Relaxed structures: Fm-3m NaH(100) on R-3m CsICl2(01-12)

12 cells of NaH(100) on 4 of CsICl2(01-12), with [01-2] along [01-1-1]; the film is strained by +4.9% and −4.8% in the plane and +0.4% along its normal. The learned potential PET-MAD placed the film on the substrate, for up to three pairs of terminations. DFT then relaxed up to 6 Å on each side of the interface, with the rest of the substrate held and the rest of the film rigid, and the same atoms of each slab alone.

The interface (40 Cl, 20 Cs, 96 H, 20 I and 96 Na atoms), relaxed in r2SCAN+rVV10:
272
Lattice="-10.8871 0 0 -5.4435 -12.4725 0 0 0 53.76" pbc="T T F"
Cl -9.669 -9.359 7.279
Cl -4.225 -9.359 7.279
Cl -9.669 -3.122 7.279
Cl -4.225 -3.122 7.279
I -11.557 -9.352 8.945
I -6.113 -9.352 8.945
I -11.557 -3.116 8.945
I -6.113 -3.116 8.945
Cs -14.28 -12.467 9.113
Cs -8.837 -12.467 9.113
Cs -8.837 -6.231 9.113
Cs -3.393 -6.231 9.113
Cl -13.477 -9.35 10.695
Cl -8.033 -9.35 10.695
Cl -8.033 -3.114 10.695
Cl -2.59 -3.114 10.695
Cl -11.524 -12.467 11.407
Cl -6.081 -12.467 11.407
Cl -11.524 -6.231 11.407
Cl -6.081 -6.231 11.407
Cs -10.717 -9.354 13.109
Cs -5.273 -9.354 13.109
I -13.438 -6.236 13.109
I -7.995 -6.236 13.109
Cs -10.717 -3.118 13.109
Cs -5.273 -3.118 13.109
I -7.995 0 13.109
I -2.551 0 13.109
Cl -9.909 -6.236 14.796
Cl -4.465 -6.236 14.796
Cl -9.909 0 14.796
Cl -4.465 0 14.796
Cl -13.396 -9.354 15.471
Cl -7.952 -9.354 15.471
Cl -7.952 -3.118 15.471
Cl -2.509 -3.118 15.471
I -9.866 -9.354 17.159
I -4.423 -9.354 17.159
Cs -12.588 -6.236 17.159
Cs -7.144 -6.236 17.159
I -9.866 -3.118 17.159
I -4.423 -3.118 17.159
Cs -7.144 0 17.159
Cs -1.701 0 17.159
Cl -11.78 -9.354 18.847
Cl -6.337 -9.354 18.847
Cl -11.78 -3.118 18.847
Cl -6.337 -3.118 18.847
Cl -9.824 -6.236 19.522
Cl -4.38 -6.236 19.522
Cl -9.824 0 19.522
Cl -4.38 0 19.522
Cs -14.459 -9.354 21.21
Cs -9.016 -9.354 21.21
I -11.738 -6.236 21.21
I -6.294 -6.236 21.21
Cs -9.016 -3.118 21.21
Cs -3.572 -3.118 21.21
I -6.294 0 21.21
I -0.85 0 21.21
Cl -8.22 -12.465 22.907
Cl -8.205 -6.237 22.908
Cl -2.794 -6.239 22.884
Cl -8.209 -0.017 22.908
Cl -11.711 -9.336 23.569
Cl -11.723 -3.117 23.592
Cl -6.2 -3.08 23.623
Cl -6.3 -9.4 23.737
Cs -10.965 -6.205 25.122
Cs -0.052 -0.1 25.221
Cs -10.908 -12.407 25.263
Cs -5.472 -6.273 25.264
I -8.136 -3.168 25.346
I -13.655 -9.444 25.375
I -2.777 -3.126 25.429
I -8.255 -9.247 25.492
Cl -10.053 -3.354 26.984
Cl -4.57 -9.684 27.147
Cl -10.216 -8.987 27.093
Cl -4.65 -3.104 27.153
H -7.294 -6.143 29.529
H -10.018 -12.39 29.601
Na -14.096 -9.259 29.64
Na -8.274 -4.06 29.618
Na -3.645 -2.008 29.642
H -1.369 -0.928 29.606
H -13.188 -11.355 29.675
Na -10.895 -10.297 29.684
H -11.847 -8.232 29.694
Na -6.386 -8.236 29.716
Na -9.563 -7.254 29.668
H -4.106 -7.141 29.68
H -10.504 -5.168 29.739
Na -4.995 -5.061 29.702
Na -11.368 -3.035 29.703
H -5.994 -3.036 29.711
Na -15.439 -12.37 29.771
Na -7.748 -11.33 29.762
H -5.537 -10.328 29.789
Na -12.736 -6.138 29.792
H -2.712 -4.069 29.792
H -9.071 -1.942 29.829
Na -6.865 -0.96 29.772
H -8.576 -9.269 29.867
H -15.465 -12.378 32.14
Na -10.018 -12.389 32.117
H -7.758 -11.371 32.139
Na -13.19 -11.334 32.116
H -10.934 -10.319 32.105
Na -5.483 -10.296 32.146
H -14.102 -9.264 32.099
Na -8.649 -9.265 32.143
Na -11.831 -8.237 32.126
H -6.371 -8.204 32.122
H -9.564 -7.19 32.121
Na -4.125 -7.186 32.114
H -12.747 -6.161 32.144
Na -7.307 -6.146 32.095
Na -10.467 -5.117 32.119
H -5.041 -5.107 32.103
H -8.206 -4.085 32.105
Na -2.755 -4.061 32.128
H -11.378 -3.027 32.12
Na -5.953 -3.039 32.126
Na -9.113 -2.001 32.136
H -3.671 -1.982 32.093
Na -1.398 -0.959 32.121
H -6.825 -0.942 32.13
Na -15.462 -12.386 34.521
H -10.019 -12.386 34.521
H -13.194 -11.346 34.521
Na -7.751 -11.346 34.521
Na -10.926 -10.307 34.521
H -5.482 -10.307 34.521
Na -14.101 -9.267 34.521
H -8.658 -9.267 34.521
H -11.833 -8.228 34.521
Na -6.39 -8.228 34.521
Na -9.565 -7.189 34.521
H -4.122 -7.189 34.521
Na -12.74 -6.149 34.521
H -7.297 -6.149 34.521
H -10.472 -5.11 34.521
Na -5.029 -5.11 34.521
Na -8.204 -4.071 34.521
H -2.761 -4.071 34.521
Na -11.38 -3.031 34.521
H -5.936 -3.031 34.521
H -9.111 -1.992 34.521
Na -3.668 -1.992 34.521
Na -6.843 -0.952 34.521
H -1.4 -0.952 34.521
H -15.462 -12.386 36.91
Na -10.019 -12.386 36.91
Na -13.194 -11.346 36.91
H -7.751 -11.346 36.91
H -10.926 -10.307 36.91
Na -5.482 -10.307 36.91
H -14.101 -9.267 36.91
Na -8.658 -9.267 36.91
Na -11.833 -8.228 36.91
H -6.39 -8.228 36.91
H -9.565 -7.189 36.91
Na -4.122 -7.189 36.91
H -12.74 -6.149 36.91
Na -7.297 -6.149 36.91
Na -10.472 -5.11 36.91
H -5.029 -5.11 36.91
H -8.204 -4.071 36.91
Na -2.761 -4.071 36.91
H -11.38 -3.031 36.91
Na -5.936 -3.031 36.91
Na -9.111 -1.992 36.91
H -3.668 -1.992 36.91
H -6.843 -0.952 36.91
Na -1.4 -0.952 36.91
Na -15.462 -12.386 39.299
H -10.019 -12.386 39.299
H -13.194 -11.346 39.299
Na -7.751 -11.346 39.299
Na -10.926 -10.307 39.299
H -5.482 -10.307 39.299
Na -14.101 -9.267 39.299
H -8.658 -9.267 39.299
H -11.833 -8.228 39.299
Na -6.39 -8.228 39.299
Na -9.565 -7.189 39.299
H -4.122 -7.189 39.299
Na -12.74 -6.149 39.299
H -7.297 -6.149 39.299
H -10.472 -5.11 39.299
Na -5.029 -5.11 39.299
Na -8.204 -4.071 39.299
H -2.761 -4.071 39.299
Na -11.38 -3.031 39.299
H -5.936 -3.031 39.299
H -9.111 -1.992 39.299
Na -3.668 -1.992 39.299
Na -6.843 -0.952 39.299
H -1.4 -0.952 39.299
H -15.462 -12.386 41.688
Na -10.019 -12.386 41.688
Na -13.194 -11.346 41.688
H -7.751 -11.346 41.688
H -10.926 -10.307 41.688
Na -5.482 -10.307 41.688
H -14.101 -9.267 41.688
Na -8.658 -9.267 41.688
Na -11.833 -8.228 41.688
H -6.39 -8.228 41.688
H -9.565 -7.189 41.688
Na -4.122 -7.189 41.688
H -12.74 -6.149 41.688
Na -7.297 -6.149 41.688
Na -10.472 -5.11 41.688
H -5.029 -5.11 41.688
H -8.204 -4.071 41.688
Na -2.761 -4.071 41.688
H -11.38 -3.031 41.688
Na -5.936 -3.031 41.688
Na -9.111 -1.992 41.688
H -3.668 -1.992 41.688
H -6.843 -0.952 41.688
Na -1.4 -0.952 41.688
Na -15.452 -12.379 44.07
H -10.024 -12.383 44.062
H -13.199 -11.343 44.062
Na -7.74 -11.339 44.07
Na -10.916 -10.3 44.07
H -5.487 -10.304 44.062
Na -14.091 -9.261 44.07
H -8.663 -9.264 44.062
H -11.838 -8.225 44.062
Na -6.379 -8.221 44.07
Na -9.555 -7.182 44.07
H -4.126 -7.186 44.062
Na -12.73 -6.143 44.07
H -7.302 -6.146 44.062
H -10.477 -5.107 44.062
Na -5.018 -5.103 44.07
Na -8.194 -4.064 44.07
H -2.765 -4.068 44.062
Na -11.369 -3.024 44.07
H -5.941 -3.028 44.062
H -9.116 -1.989 44.062
Na -3.657 -1.985 44.07
Na -6.833 -0.946 44.07
H -1.404 -0.95 44.062
Na -10.019 -12.386 46.446
Na -13.194 -11.347 46.446
Na -5.482 -10.307 46.446
Na -8.658 -9.268 46.446
Na -11.833 -8.229 46.446
Na -4.122 -7.189 46.446
Na -7.297 -6.15 46.446
Na -10.472 -5.111 46.446
Na -2.761 -4.071 46.446
Na -5.936 -3.032 46.446
Na -9.111 -1.992 46.446
Na -1.4 -0.953 46.446
H -15.464 -12.383 46.465
H -7.753 -11.343 46.465
H -10.928 -10.304 46.465
H -14.104 -9.265 46.465
H -6.392 -8.225 46.465
H -9.567 -7.186 46.465
H -12.743 -6.146 46.465
H -5.031 -5.107 46.465
H -8.207 -4.068 46.465
H -11.382 -3.028 46.465
H -3.67 -1.989 46.465
H -6.846 -0.95 46.465

The strained slab of Fm-3m NaH(100) alone (96 H and 96 Na atoms), relaxed in r2SCAN+rVV10:
192
Lattice="-10.8871 0 0 -5.4435 -12.4725 0 0 0 30.24" pbc="T T F"
Na -15.473 -12.396 6.782
H -10.03 -12.387 6.771
H -13.209 -11.35 6.772
Na -7.744 -11.346 6.792
Na -10.931 -10.313 6.783
H -5.508 -10.32 6.762
Na -14.113 -9.277 6.784
H -8.665 -9.269 6.775
H -11.844 -8.234 6.77
Na -6.402 -8.235 6.784
Na -9.571 -7.193 6.787
H -4.132 -7.197 6.768
Na -12.749 -6.158 6.784
H -7.307 -6.152 6.771
H -10.481 -5.114 6.771
Na -5.038 -5.114 6.783
Na -8.215 -4.077 6.785
H -2.77 -4.073 6.768
Na -11.391 -3.04 6.783
H -5.945 -3.034 6.767
H -9.121 -1.997 6.772
Na -3.676 -1.995 6.783
Na -6.849 -0.961 6.788
H -1.41 -0.957 6.77
H -15.477 -12.389 9.168
Na -10.027 -12.391 9.163
Na -13.204 -11.354 9.165
H -7.766 -11.353 9.171
H -10.938 -10.31 9.169
Na -5.491 -10.313 9.166
H -14.117 -9.273 9.171
Na -8.674 -9.276 9.167
Na -11.847 -8.237 9.164
H -6.399 -8.232 9.165
H -9.578 -7.192 9.173
Na -4.134 -7.195 9.168
H -12.755 -6.154 9.169
Na -7.308 -6.157 9.164
Na -10.482 -5.114 9.168
H -5.042 -5.114 9.168
H -8.216 -4.076 9.169
Na -2.771 -4.078 9.164
H -11.393 -3.036 9.169
Na -5.943 -3.039 9.167
Na -9.125 -2 9.162
H -3.681 -1.998 9.168
H -6.855 -0.958 9.17
Na -1.41 -0.96 9.165
Na -15.472 -12.392 11.535
H -10.028 -12.392 11.535
H -13.204 -11.352 11.535
Na -7.76 -11.352 11.535
Na -10.936 -10.313 11.535
H -5.492 -10.313 11.535
Na -14.111 -9.273 11.535
H -8.668 -9.273 11.535
H -11.843 -8.234 11.535
Na -6.399 -8.234 11.535
Na -9.575 -7.195 11.535
H -4.131 -7.195 11.535
Na -12.75 -6.155 11.535
H -7.307 -6.155 11.535
H -10.482 -5.116 11.535
Na -5.039 -5.116 11.535
Na -8.214 -4.077 11.535
H -2.771 -4.077 11.535
Na -11.389 -3.037 11.535
H -5.946 -3.037 11.535
H -9.121 -1.998 11.535
Na -3.678 -1.998 11.535
Na -6.853 -0.958 11.535
H -1.41 -0.958 11.535
H -15.472 -12.392 13.924
Na -10.028 -12.392 13.924
Na -13.204 -11.352 13.924
H -7.76 -11.352 13.924
H -10.936 -10.313 13.924
Na -5.492 -10.313 13.924
H -14.111 -9.273 13.924
Na -8.668 -9.273 13.924
Na -11.843 -8.234 13.924
H -6.399 -8.234 13.924
H -9.575 -7.195 13.924
Na -4.131 -7.195 13.924
H -12.75 -6.155 13.924
Na -7.307 -6.155 13.924
Na -10.482 -5.116 13.924
H -5.039 -5.116 13.924
H -8.214 -4.077 13.924
Na -2.771 -4.077 13.924
H -11.389 -3.037 13.924
Na -5.946 -3.037 13.924
Na -9.121 -1.998 13.924
H -3.678 -1.998 13.924
H -6.853 -0.958 13.924
Na -1.41 -0.958 13.924
Na -15.472 -12.392 16.313
H -10.028 -12.392 16.313
H -13.204 -11.352 16.313
Na -7.76 -11.352 16.313
Na -10.936 -10.313 16.313
H -5.492 -10.313 16.313
Na -14.111 -9.273 16.313
H -8.668 -9.273 16.313
H -11.843 -8.234 16.313
Na -6.399 -8.234 16.313
Na -9.575 -7.195 16.313
H -4.131 -7.195 16.313
Na -12.75 -6.155 16.313
H -7.307 -6.155 16.313
H -10.482 -5.116 16.313
Na -5.039 -5.116 16.313
Na -8.214 -4.077 16.313
H -2.771 -4.077 16.313
Na -11.389 -3.037 16.313
H -5.946 -3.037 16.313
H -9.121 -1.998 16.313
Na -3.678 -1.998 16.313
Na -6.853 -0.958 16.313
H -1.41 -0.958 16.313
H -15.472 -12.392 18.702
Na -10.028 -12.392 18.702
Na -13.204 -11.352 18.702
H -7.76 -11.352 18.702
H -10.936 -10.313 18.702
Na -5.492 -10.313 18.702
H -14.111 -9.273 18.702
Na -8.668 -9.273 18.702
Na -11.843 -8.234 18.702
H -6.399 -8.234 18.702
H -9.575 -7.195 18.702
Na -4.131 -7.195 18.702
H -12.75 -6.155 18.702
Na -7.307 -6.155 18.702
Na -10.482 -5.116 18.702
H -5.039 -5.116 18.702
H -8.214 -4.077 18.702
Na -2.771 -4.077 18.702
H -11.389 -3.037 18.702
Na -5.946 -3.037 18.702
Na -9.121 -1.998 18.702
H -3.678 -1.998 18.702
H -6.853 -0.958 18.702
Na -1.41 -0.958 18.702
Na -15.462 -12.385 21.084
H -10.033 -12.389 21.076
H -13.209 -11.349 21.076
Na -7.75 -11.345 21.084
Na -10.925 -10.306 21.084
H -5.497 -10.31 21.076
Na -14.101 -9.267 21.084
H -8.672 -9.271 21.076
H -11.848 -8.231 21.076
Na -6.389 -8.227 21.084
Na -9.565 -7.188 21.084
H -4.136 -7.192 21.076
H -7.312 -6.152 21.076
Na -12.74 -6.149 21.084
H -10.487 -5.113 21.076
Na -5.028 -5.109 21.084
Na -8.204 -4.07 21.084
H -2.775 -4.074 21.076
Na -11.379 -3.03 21.084
H -5.951 -3.034 21.076
H -9.126 -1.995 21.076
Na -3.667 -1.991 21.084
Na -6.843 -0.952 21.084
H -1.414 -0.956 21.076
H -15.474 -12.389 23.478
Na -10.029 -12.392 23.46
Na -13.204 -11.353 23.46
H -7.763 -11.349 23.478
H -10.938 -10.31 23.478
Na -5.492 -10.313 23.46
H -14.113 -9.271 23.478
Na -8.668 -9.274 23.46
Na -11.843 -8.235 23.46
H -6.402 -8.231 23.478
H -9.577 -7.192 23.478
Na -4.131 -7.195 23.46
H -12.753 -6.152 23.478
Na -7.307 -6.156 23.46
Na -10.482 -5.117 23.46
H -5.041 -5.113 23.478
H -8.216 -4.074 23.478
Na -2.77 -4.077 23.46
H -11.392 -3.034 23.478
Na -5.946 -3.038 23.46
Na -9.121 -1.998 23.46
H -3.68 -1.995 23.478
H -6.855 -0.956 23.478
Na -1.41 -0.959 23.46
